Relaxed structures: Pt7AlGe2

In Pt7AlGe2, one Ge atom in 6 was replaced by Sn or Sb. All runs used one cell of 30 atoms, in which the atoms and the lattice relaxed.

Sn substituting for Ge in Pt7AlGe2 (I4/mmm), 1 in 6, relaxed in r2SCAN:
{"group": "Fmm2", "cell": {"a": 5.615, "b": 16.866, "c": 20.478}, "sites": [["Al", "4a", 0, 0, 0.5024], ["Al", "8c", 0, 0.1658, 0.0025], ["Ge", "4a", 0, 0, 0.1644], ["Ge", "8c", 0, 0.1585, 0.3264], ["Ge", "8c", 0, 0.1656, 0.6734], ["Pt", "4a", 0, 0, 0.0012], ["Pt", "8b", 0.25, 0.25, 0.1031], ["Pt", "8b", 0.25, 0.25, 0.2516], ["Pt", "8b", 0.25, 0.25, 0.3951], ["Pt", "8c", 0, 0.1855, 0.5002], ["Pt", "16e", 0.245, 0.0829, 0.2439], ["Pt", "16e", 0.2453, 0.087, 0.4149], ["Pt", "16e", 0.2467, 0.0855, 0.5904], ["Sn", "4a", 0, 0, 0.8308]]}

Sn substituting for Ge in Pt7AlGe2 (I4/mmm), 1 in 6, relaxed in PBEsol:
{"group": "Fmm2", "cell": {"a": 5.589, "b": 16.781, "c": 20.429}, "sites": [["Al", "4a", 0, 0, 0.5026], ["Al", "8c", 0, 0.1665, 0.0021], ["Ge", "4a", 0, 0, 0.1646], ["Ge", "8c", 0, 0.1582, 0.3267], ["Ge", "8c", 0, 0.1665, 0.6734], ["Pt", "4a", 0, 0, 0.0015], ["Pt", "8b", 0.25, 0.25, 0.1018], ["Pt", "8b", 0.25, 0.25, 0.2522], ["Pt", "8b", 0.25, 0.25, 0.3962], ["Pt", "8c", 0, 0.1832, 0.5002], ["Pt", "16e", 0.2452, 0.0831, 0.2435], ["Pt", "16e", 0.2459, 0.0865, 0.4146], ["Pt", "16e", 0.2468, 0.0855, 0.5908], ["Sn", "4a", 0, 0, 0.8302]]}

Sb substituting for Ge in Pt7AlGe2 (I4/mmm), 1 in 6, relaxed in r2SCAN:
{"group": "Fmm2", "cell": {"a": 5.613, "b": 16.854, "c": 20.501}, "sites": [["Al", "4a", 0, 0, 0.5029], ["Al", "8c", 0, 0.1667, 0.0027], ["Ge", "4a", 0, 0, 0.1649], ["Ge", "8c", 0, 0.1604, 0.3263], ["Ge", "8c", 0, 0.166, 0.6728], ["Pt", "4a", 0, 0, 0.0015], ["Pt", "8b", 0.25, 0.25, 0.1017], ["Pt", "8b", 0.25, 0.25, 0.2511], ["Pt", "8b", 0.25, 0.25, 0.3963], ["Pt", "8c", 0, 0.1828, 0.5], ["Pt", "16e", 0.2454, 0.0866, 0.4139], ["Pt", "16e", 0.2458, 0.083, 0.2445], ["Pt", "16e", 0.247, 0.0852, 0.591], ["Sb", "4a", 0, 0, 0.8312]]}

Sb substituting for Ge in Pt7AlGe2 (I4/mmm), 1 in 6, relaxed in PBEsol:
{"group": "Fmm2", "cell": {"a": 5.584, "b": 16.762, "c": 20.47}, "sites": [["Al", "4a", 0, 0, 0.503], ["Al", "8c", 0, 0.1671, 0.0022], ["Ge", "4a", 0, 0, 0.165], ["Ge", "8c", 0, 0.1599, 0.3266], ["Ge", "8c", 0, 0.1668, 0.6728], ["Pt", "4a", 0, 0, 0.0017], ["Pt", "8b", 0.25, 0.25, 0.1007], ["Pt", "8b", 0.25, 0.25, 0.2517], ["Pt", "8b", 0.25, 0.25, 0.3973], ["Pt", "8c", 0, 0.181, 0.5001], ["Pt", "16e", 0.2459, 0.0862, 0.4137], ["Pt", "16e", 0.246, 0.0831, 0.2442], ["Pt", "16e", 0.2471, 0.0852, 0.5913], ["Sb", "4a", 0, 0, 0.8306]]}
